Relaxed surfaces of ZnCo2S4 (Fd-3m)

Miller indices refer to the conventional cell with roughly a = 9.6 Å. A slab's termination, or an adsorbate's site, needn't be the most stable one. Unless it was free, the lattice is the bulk crystal's, which may come from another functional.

A (100) slab (24 Co, 48 S and 12 Zn atoms), relaxed in r2SCAN with the first 30 atoms held:
84
Lattice="6.7754 0 0 0 13.5508 0 0 0 28.3928" pbc="T T F"
Zn 3.388 1.694 11.801
Zn 3.388 8.469 11.801
S 0 3.586 12.858
S 0 6.577 12.858
S 0 10.362 12.858
S 0 13.352 12.858
Co 1.694 5.082 12.999
Co 5.082 5.082 12.999
Co 1.694 11.857 12.999
Co 5.082 11.857 12.999
S 3.388 3.586 13.139
S 3.388 6.577 13.139
S 3.388 10.362 13.139
S 3.388 13.352 13.139
Zn 0 1.694 14.196
Zn 0 8.469 14.196
S 1.892 5.082 15.254
S 4.883 5.082 15.254
S 1.892 11.857 15.254
S 4.883 11.857 15.254
Co 3.388 0 15.394
Co 3.388 3.388 15.394
Co 3.388 6.775 15.394
Co 3.388 10.163 15.394
S 1.892 1.694 15.535
S 4.883 1.694 15.535
S 1.892 8.469 15.535
S 4.883 8.469 15.535
Zn 0 5.082 16.592
Zn 0 11.857 16.592
S 3.388 0.286 8.079
S 0 0.412 8.102
S 0 9.751 8.104
S 3.388 9.876 8.079
S 3.388 3.165 8.161
S 3.388 6.998 8.162
S 0 3.259 8.349
S 0 6.904 8.349
Co 1.723 1.762 8.386
Co 5.052 1.762 8.386
Co 1.724 8.4 8.386
Co 5.052 8.4 8.386
Zn 0 11.857 8.534
Zn 3.388 11.857 9.236
Zn 3.388 5.081 9.38
S 1.467 1.722 10.5
S 5.308 1.722 10.5
S 1.468 8.441 10.501
S 5.308 8.441 10.501
Co 0 0.059 10.615
Co 0 3.387 10.634
Co 0 6.775 10.634
Co 0 10.103 10.615
S 1.525 11.856 10.695
S 5.25 11.856 10.695
S 1.494 5.081 10.757
S 5.282 5.081 10.757
S 3.388 3.162 17.64
S 3.388 6.975 17.645
S 3.388 0.194 17.661
S 3.388 9.971 17.66
Co 1.674 1.689 17.772
Co 5.101 1.689 17.772
Co 1.682 8.474 17.78
Co 5.094 8.474 17.78
S 0 0.234 17.889
S 0 3.168 17.92
S 0 7.007 17.895
S 0 9.956 17.919
Zn 3.388 4.982 18.966
Zn 3.388 11.857 19.079
Co 0 0.046 20.011
Co 0 6.789 20.025
Co 0 10.251 20.048
S 1.465 1.728 20.063
S 5.31 1.728 20.063
Co 0 3.373 20.054
S 1.509 8.428 20.105
S 5.266 8.428 20.105
S 1.432 11.889 20.293
S 5.344 11.889 20.293
S 1.523 5.197 20.368
S 5.252 5.197 20.368
Zn 3.388 7.085 20.534

A (111) slab (16 Co, 32 S and 8 Zn atoms), relaxed in r2SCAN:
56
Lattice="6.7754 0 0 0 11.7354 0 0 0 25.0842" pbc="T T F"
Co 5.082 2.884 7.326
Zn 1.694 4.942 8.13
S 0.237 9.684 8.429
S 3.151 9.684 8.429
Zn 5.082 10.622 8.437
S 5.082 1.168 8.536
S 3.581 3.783 8.498
S 6.582 3.783 8.498
S 1.694 7.075 8.452
S 1.694 0.983 8.622
S 5.082 6.844 8.574
Co 3.393 7.825 9.742
Co 6.77 7.825 9.742
Co 0.021 1.936 9.819
Co 3.367 1.936 9.819
Co 5.082 4.925 9.781
Co 1.694 10.761 9.769
S 1.694 8.798 10.902
S 5.082 2.941 10.976
S 3.593 6.007 11.046
S 6.57 6.007 11.046
S 5.082 8.579 11.038
S 0.211 0.101 11.095
S 3.177 0.101 11.095
S 1.694 2.681 11.095
Zn 1.694 4.903 11.815
Zn 5.082 10.753 11.881
Co 5.082 6.859 12.517
Co 1.694 0.965 12.567
Zn 1.694 8.806 13.203
Zn 5.082 2.921 13.269
S 0.205 1.817 14.039
S 3.183 1.817 14.039
S 5.082 5.143 13.989
S 3.598 7.723 13.989
S 6.565 7.723 13.989
S 1.694 10.98 14.046
S 1.694 4.883 14.109
S 5.082 10.761 14.182
Co 1.694 2.899 15.303
Co 3.409 5.888 15.265
Co 6.754 5.888 15.265
Co 5.082 8.798 15.315
Co 0.005 11.734 15.342
Co 3.382 11.734 15.342
S 1.694 0.98 16.51
S 1.694 6.655 16.548
S 5.082 6.841 16.462
S 5.082 0.749 16.632
S 0.193 4.04 16.586
S 3.195 4.04 16.586
Zn 1.694 8.937 16.647
S 3.624 9.875 16.655
S 6.539 9.875 16.655
Zn 5.082 2.881 16.954
Co 1.694 4.94 17.758

A (100) slab (12 Co, 24 S and 6 Zn atoms), relaxed in r2SCAN with the first 14 atoms held:
42
Lattice="6.7754 0 0 0 6.7754 0 0 0 27.3355" pbc="T T F"
Zn 5.082 3.388 11.801
S 0.199 0 12.858
S 3.189 0 12.858
Co 1.694 1.694 12.999
Co 1.694 5.082 12.999
S 0.199 3.388 13.139
S 3.189 3.388 13.139
Zn 5.082 0 14.196
S 1.694 1.892 15.254
S 1.694 4.883 15.254
Co 0 3.388 15.394
Co 3.388 3.388 15.394
S 5.082 1.892 15.535
S 5.082 4.883 15.535
Zn 1.694 0 7.706
S 3.627 3.388 8.029
S 6.536 3.388 8.029
S 3.712 0 8.282
S 6.452 0 8.282
Co 5.082 1.765 8.334
Co 5.082 5.01 8.334
Zn 1.694 3.388 9.327
S 5.082 1.489 10.516
S 5.082 5.286 10.516
Co 3.402 0 10.62
Co 6.761 0 10.62
S 1.694 1.499 10.722
S 1.694 5.277 10.722
Zn 1.694 0 16.593
S 3.577 3.388 17.66
S 6.586 3.388 17.66
Co 5.082 1.677 17.774
Co 5.082 5.099 17.774
S 3.613 0 17.879
S 6.55 0 17.879
Zn 1.694 3.388 19.105
Co 0.002 0 19.976
Co 3.385 0 19.976
S 5.082 1.472 20.052
S 5.082 5.303 20.052
S 1.694 1.425 20.293
S 1.694 5.35 20.293

A (311) slab (16 Co, 32 S and 8 Zn atoms), relaxed in r2SCAN with the first 22 atoms held:
56
Lattice="6.7754 0 0 -3.3877 11.2357 0 0 0 25.5762" pbc="T T F"
Co 1.694 2.554 10.748
Co 0 8.171 10.748
Co 3.388 8.171 10.748
Zn 5.082 0.511 11.109
S -1.694 9.584 11.259
S 1.694 9.464 11.513
S 0.199 4.026 11.598
S 3.189 4.026 11.598
Co 1.694 5.618 12.193
S 0.199 7.21 12.788
S 3.189 7.21 12.788
S 1.694 1.772 12.873
S 5.082 1.652 13.127
Zn -1.694 10.725 13.276
Co 0 3.064 13.637
Co 3.388 3.064 13.637
Co 1.694 8.682 13.637
Zn -1.694 6.639 13.999
S 1.694 4.477 14.148
S 5.082 4.357 14.402
S 0.199 10.154 14.487
S 3.189 10.154 14.487
S 3.579 6.52 6.888
S 5.088 0.85 7.049
S 1.692 0.655 7.318
Zn 1.639 10.027 7.819
Co -0.001 2.001 7.966
Co 3.388 1.99 7.965
Co -1.901 7.729 8.007
S 5.083 3.424 8.302
Zn 2.253 5.553 8.341
S 1.715 3.349 8.578
S -0.232 9.105 8.67
S 3.553 9.214 8.76
Co -1.706 10.76 9.328
S 0.218 1.09 9.905
S 3.171 1.079 9.905
S -1.693 6.869 9.992
S 1.706 6.751 10.237
Zn 5.092 4.487 10.302
Co 5.082 0.484 15.092
S -0.196 2.076 15.677
S 3.621 2.138 15.734
S 1.678 7.856 15.761
S -1.796 7.812 15.921
Zn 1.887 5.527 16.307
Co 3.334 9.231 16.418
Zn 1.725 1.179 16.53
Co 5.193 3.686 16.464
Co -0.048 9.116 16.545
S 1.656 10.552 17.082
Co -1.163 6.312 17.355
S -1.781 10.376 17.37
S 3.839 5.058 17.536
S 0.093 4.618 17.564
S -0.208 7.858 18.344

A (110) slab (16 Co, 32 S and 8 Zn atoms), relaxed in r2SCAN with the first 28 atoms held:
56
Lattice="6.7754 0 0 0 9.5819 0 0 0 26.0756" pbc="T T F"
S 5.082 0.14 10.398
S 1.694 9.441 10.398
Co 5.082 2.395 10.596
Co 1.694 7.186 10.596
S 5.082 4.651 10.795
S 1.694 4.931 10.795
Zn 1.694 1.198 12.29
S 3.586 2.536 12.29
S 6.577 2.536 12.29
Co 0 4.791 12.29
Co 3.388 4.791 12.29
S 0.199 7.046 12.29
S 3.189 7.046 12.29
Zn 5.082 8.384 12.29
S 5.082 4.651 13.785
S 1.694 4.931 13.785
Co 5.082 2.395 13.984
Co 1.694 7.186 13.984
S 5.082 0.14 14.183
S 1.694 9.441 14.183
Co 0 0 15.678
Co 3.388 0 15.678
S 3.586 2.255 15.678
S 6.577 2.255 15.678
Zn 1.694 3.593 15.678
Zn 5.082 5.989 15.678
S 0.199 7.327 15.678
S 3.189 7.327 15.678
S 5.082 4.443 6.956
S 1.694 5.139 6.956
S 5.082 0.184 7.356
S 1.694 9.398 7.356
Co 5.082 2.395 7.461
Co 1.694 7.187 7.461
Zn 1.694 3.762 8.737
Zn 5.082 5.82 8.737
Co 0 0 8.911
Co 3.388 0 8.911
S 3.547 2.239 8.934
S 6.616 2.239 8.934
S 0.16 7.343 8.934
S 3.228 7.343 8.934
S 5.082 0.152 17.172
S 1.694 9.43 17.172
Co 5.082 2.428 17.406
Co 1.694 7.154 17.406
S 5.082 4.62 17.556
S 1.694 4.962 17.556
Zn 1.694 1.63 18.538
Zn 5.082 7.952 18.538
Co 0 4.791 18.802
Co 3.388 4.791 18.802
S 3.574 2.634 19.114
S 6.589 2.634 19.114
S 0.186 6.948 19.114
S 3.201 6.948 19.114

A (110) slab (32 Co, 64 S and 16 Zn atoms), relaxed in r2SCAN:
112
Lattice="6.7754 0 0 0 19.1638 0 0 0 27.5708" pbc="T T F"
S 3.571 2.646 6.995
S 6.592 2.646 6.995
S 0.183 6.936 6.995
S 3.205 6.936 6.995
Co 0 4.791 7.366
Co 3.388 4.791 7.366
Zn 1.694 1.613 7.527
Zn 5.082 7.969 7.527
S 5.082 14.037 8.468
S 1.694 14.709 8.468
S 5.082 4.645 8.605
S 1.694 4.937 8.605
Co 5.082 2.405 8.7
Co 1.694 7.177 8.7
S 5.082 0.115 8.855
S 1.694 9.466 8.855
S 5.082 9.767 8.875
Co 5.082 12.022 8.944
Co 1.694 16.724 8.944
S 1.694 18.978 8.875
Zn 1.694 13.327 10.247
Zn 5.082 15.418 10.247
S 3.598 2.235 10.394
S 6.565 2.235 10.394
S 0.21 7.347 10.394
S 3.177 7.347 10.394
Co 0.027 9.594 10.389
Co 3.361 9.594 10.389
S 3.547 11.835 10.429
S 6.617 11.835 10.429
S 0.159 16.91 10.429
S 3.229 16.91 10.429
Co 3.415 19.151 10.389
Co 6.748 19.151 10.389
Zn 1.694 3.53 10.483
Zn 5.082 6.052 10.483
S 5.082 0.138 11.874
S 1.694 9.444 11.874
S 5.082 9.724 11.901
S 1.694 19.022 11.901
Co 5.082 2.387 12.091
Co 1.694 7.195 12.091
Co 5.082 11.979 12.099
Co 1.694 16.766 12.099
S 5.082 4.648 12.308
S 1.694 4.934 12.308
S 5.082 14.233 12.276
S 1.694 14.513 12.276
Zn 1.694 1.18 13.788
S 3.583 2.536 13.788
S 6.58 2.536 13.788
Co 0 4.791 13.798
Co 3.388 4.791 13.798
S 0.195 7.046 13.788
S 3.193 7.046 13.788
Zn 5.082 8.402 13.788
Zn 1.694 10.762 13.783
S 3.583 12.118 13.782
S 6.58 12.118 13.782
Co 0 14.373 13.772
Co 3.388 14.373 13.772
S 0.195 16.628 13.782
S 3.193 16.628 13.782
Zn 5.082 17.984 13.783
S 5.082 4.651 15.295
S 1.694 4.931 15.295
S 5.082 14.23 15.263
S 1.694 14.516 15.263
Co 5.082 2.398 15.472
Co 1.694 7.184 15.472
Co 5.082 11.969 15.48
Co 1.694 16.777 15.48
S 5.082 0.142 15.67
S 1.694 9.44 15.67
S 5.082 9.72 15.697
S 1.694 19.026 15.697
S 3.547 2.254 17.142
S 6.617 2.254 17.142
S 0.159 7.328 17.142
S 3.229 7.328 17.142
Zn 1.694 13.112 17.088
Zn 5.082 15.634 17.088
Co 0.027 0.012 17.181
Co 3.361 0.012 17.181
Co 3.415 9.57 17.181
Co 6.748 9.57 17.181
S 3.598 11.817 17.177
S 6.565 11.817 17.177
S 0.21 16.929 17.177
S 3.177 16.929 17.177
Zn 1.694 3.746 17.324
Zn 5.082 5.836 17.324
Co 5.082 2.44 18.627
Co 1.694 7.142 18.627
S 5.082 0.185 18.695
S 1.694 9.397 18.695
S 5.082 9.697 18.716
S 1.694 19.048 18.716
Co 5.082 11.987 18.871
Co 1.694 16.759 18.871
S 5.082 14.227 18.966
S 1.694 14.519 18.966
S 5.082 4.455 19.102
S 1.694 5.127 19.102
Zn 1.694 11.195 20.044
Zn 5.082 17.551 20.044
Co 0 14.373 20.204
Co 3.388 14.373 20.204
S 3.571 12.228 20.576
S 6.592 12.228 20.576
S 0.183 16.518 20.576
S 3.205 16.518 20.576

A (331) slab (40 Co, 80 S and 20 Zn atoms), relaxed in r2SCAN:
140
Lattice="13.5508 0 0 3.3877 14.7667 0 0 0 25.0112" pbc="T T F"
S 5.125 1.215 7.065
S 10.488 0.04 7.245
S 1.541 0.88 7.504
S 8.672 1.021 7.462
S 3.249 8.314 7.609
S 6.98 8.326 7.592
S 13.771 8.333 7.572
S 10.028 8.368 7.606
Zn 5.112 9.479 7.885
Zn 11.918 9.494 7.882
Co 5.148 2.854 8.223
Co 3.455 6.278 8.34
Co 6.778 6.302 8.347
Co 10.196 6.328 8.389
Co 13.602 6.305 8.396
Co 5.052 13.765 8.362
Co 12.091 13.808 8.384
S 10.386 4.164 8.529
S 13.441 4.157 8.573
S 3.515 4.09 8.662
S 6.723 4.133 8.689
S 8.482 11.218 8.827
S 5.086 11.531 8.781
S 11.905 11.572 8.791
Zn 1.586 2.658 8.912
S 15.24 11.216 8.863
Zn 8.656 2.819 9.027
Co 15.268 8.939 9.196
Co 8.492 8.957 9.193
Zn 11.781 0.407 9.314
Zn 5.091 0.47 9.272
S 5.109 6.403 9.629
S 11.895 6.437 9.64
S 1.747 6.735 9.555
S 8.494 6.75 9.557
S 3.527 13.877 9.845
S 6.607 13.888 9.832
S 10.347 13.873 9.76
S 13.384 13.81 10.063
Co 11.891 4.308 10.245
Co 5.101 4.273 10.319
Co 3.367 11.68 10.306
Co 6.811 11.689 10.292
Co 10.154 11.679 10.281
Co 13.576 11.651 10.363
S 3.192 9.485 10.811
S 6.997 9.494 10.794
S 9.967 9.49 10.809
S 13.771 9.452 10.806
S 11.874 2.123 10.919
S 5.068 2.102 11.033
S 8.465 1.831 11.097
S 1.699 1.862 11.118
Zn 5.103 8.231 11.141
Zn 11.861 8.212 11.184
Co 5.074 14.403 11.444
Co 11.839 14.357 11.467
Zn 1.695 5.819 11.7
Zn 8.504 5.826 11.711
S 5.09 12.151 11.735
S 15.258 11.85 11.809
S 8.478 11.864 11.776
S 11.825 12.114 11.772
S 10.385 4.513 11.945
S 3.597 4.521 11.97
S 6.622 4.512 11.972
S 13.362 4.515 11.962
Co 3.38 2.341 12.538
Co 6.775 2.332 12.506
Co 10.171 2.322 12.473
Co 13.551 2.332 12.506
Co 8.469 9.715 12.506
Co 15.245 9.715 12.506
S 0.189 0.148 13.049
S 9.954 0.143 13.041
S 6.929 0.151 13.039
S 3.166 0.15 13.066
S 5.114 7.315 13.239
S 8.461 7.566 13.235
S 15.231 7.58 13.202
S 11.849 7.279 13.276
Zn 8.435 13.604 13.3
Zn 15.244 13.611 13.311
Co 5.1 5.073 13.544
Co 11.864 5.027 13.567
Zn 5.078 11.218 13.828
S 5.085 2.833 13.914
S 11.852 2.801 13.893
Zn 11.836 11.199 13.87
S 8.483 2.561 13.978
S 1.677 2.54 14.092
S 6.971 9.94 14.202
S 9.941 9.936 14.218
S 13.746 9.945 14.2
S 3.167 9.978 14.205
Co 3.362 7.778 14.648
Co 8.45 0.39 14.692
Co 10.128 7.741 14.719
Co 13.571 7.75 14.705
Co 6.784 7.751 14.73
Co 1.66 0.355 14.766
S 3.554 5.62 14.948
S 10.332 5.542 15.179
S 13.412 5.553 15.166
S 6.591 5.557 15.252
S 5.043 12.993 15.372
S 11.829 13.026 15.382
S 8.445 12.68 15.454
S 15.191 12.695 15.456
Zn 8.459 4.193 15.739
Zn 1.769 4.256 15.698
Co 8.446 10.473 15.818
Co 15.222 10.491 15.815
Zn 4.895 1.844 15.984
Zn 11.965 2.006 16.099
S 15.25 8.214 16.148
S 5.033 7.858 16.22
S 11.853 7.899 16.23
S 8.456 8.212 16.185
S 6.827 0.53 16.322
S 10.036 0.573 16.349
S 13.661 0.506 16.438
S 3.165 0.499 16.482
Co 4.848 5.621 16.628
Co 11.887 5.665 16.65
Co 3.336 13.125 16.615
Co 6.743 13.102 16.622
Co 10.161 13.128 16.664
Co 13.484 13.152 16.671
Co 8.403 1.809 16.788
Zn 5.021 9.936 17.129
Zn 11.826 9.951 17.126
S 3.168 11.097 17.439
S 6.911 11.062 17.405
S 9.958 11.104 17.419
S 13.689 11.116 17.402
S 4.879 3.642 17.549
S 12.01 3.783 17.508
S 3.063 4.623 17.766
S 8.426 3.448 17.946
